Relaxed crystal structures

La3Pd2Al9 (Immm), relaxed in r2SCAN:
{"group": "Immm", "cell": {"a": 4.432, "b": 10.048, "c": 12.836}, "sites": [["La", "2a", 0, 0, 0], ["La", "4i", 0, 0, 0.3078], ["Pd", "4h", 0, 0.2116, 0.5], ["Al", "2d", 0.5, 0, 0.5], ["Al", "8l", 0, 0.2799, 0.1253], ["Al", "8l", 0, 0.3623, 0.3392]]}

SrPd2Al5 (Immm), relaxed in r2SCAN:
{"group": "Immm", "cell": {"a": 4.11, "b": 7.346, "c": 10.009}, "sites": [["Sr", "2a", 0, 0, 0], ["Pd", "4j", 0.5, 0, 0.2612], ["Al", "2d", 0.5, 0, 0.5], ["Al", "8l", 0, 0.1876, 0.346]]}

SrPd2Al5 (P4mm), relaxed in r2SCAN:
{"group": "P4mm", "cell": {"a": 4.254, "c": 8.578}, "sites": [["Sr", "1a", 0, 0, 0], ["Pd", "1a", 0, 0, 0.4924], ["Pd", "1b", 0.5, 0.5, 0.1572], ["Al", "1b", 0.5, 0.5, 0.8548], ["Al", "2c", 0.5, 0, 0.326], ["Al", "2c", 0.5, 0, 0.6587]]}

Ta2PdAl3 (P63/mmc), relaxed in PBEsol:
{"group": "P6_3/mmc", "cell": {"a": 5.161, "c": 7.921}, "sites": [["Ta", "4f", "1/3", "2/3", 0.0713], ["Pd", "2a", 0, 0, 0], ["Al", "6h", 0.8289, 0.6578, 0.25]]}

BaPdCuAl5 (Imm2), relaxed in r2SCAN:
{"group": "Imm2", "cell": {"a": 4.152, "b": 7.311, "c": 10.163}, "sites": [["Ba", "2a", 0, 0, 0], ["Pd", "2b", 0, 0.5, 0.2278], ["Cu", "2b", 0, 0.5, 0.7603], ["Al", "2b", 0, 0.5, 0.9918], ["Al", "4d", 0, 0.1842, 0.3383], ["Al", "4d", 0, 0.187, 0.6567]]}

BaPdCuAl5 (P4mm), relaxed in r2SCAN:
{"group": "P4mm", "cell": {"a": 4.317, "c": 8.558}, "sites": [["Ba", "1a", 0, 0, 0], ["Pd", "1a", 0, 0, 0.4917], ["Cu", "1b", 0.5, 0.5, 0.1587], ["Al", "1b", 0.5, 0.5, 0.85], ["Al", "2c", 0.5, 0, 0.3268], ["Al", "2c", 0.5, 0, 0.6555]]}

SrPdCuAl5 (P4mm), relaxed in r2SCAN:
{"group": "P4mm", "cell": {"a": 4.243, "c": 8.464}, "sites": [["Sr", "1a", 0, 0, 0], ["Pd", "1a", 0, 0, 0.4888], ["Cu", "1b", 0.5, 0.5, 0.1509], ["Al", "1b", 0.5, 0.5, 0.8555], ["Al", "2c", 0.5, 0, 0.3192], ["Al", "2c", 0.5, 0, 0.6565]]}

BaPd2Al5 (Immm), relaxed in r2SCAN:
{"group": "Immm", "cell": {"a": 4.205, "b": 7.337, "c": 10.294}, "sites": [["Ba", "2a", 0, 0, 0], ["Pd", "4j", 0.5, 0, 0.2685], ["Al", "2d", 0.5, 0, 0.5], ["Al", "8l", 0, 0.1868, 0.3398]]}

BaPd2Al5 (P4mm), relaxed in r2SCAN:
{"group": "P4mm", "cell": {"a": 4.329, "c": 8.643}, "sites": [["Ba", "1a", 0, 0, 0], ["Pd", "1a", 0, 0, 0.4962], ["Pd", "1b", 0.5, 0.5, 0.1685], ["Al", "1b", 0.5, 0.5, 0.8497], ["Al", "2c", 0.5, 0, 0.335], ["Al", "2c", 0.5, 0, 0.6593]]}
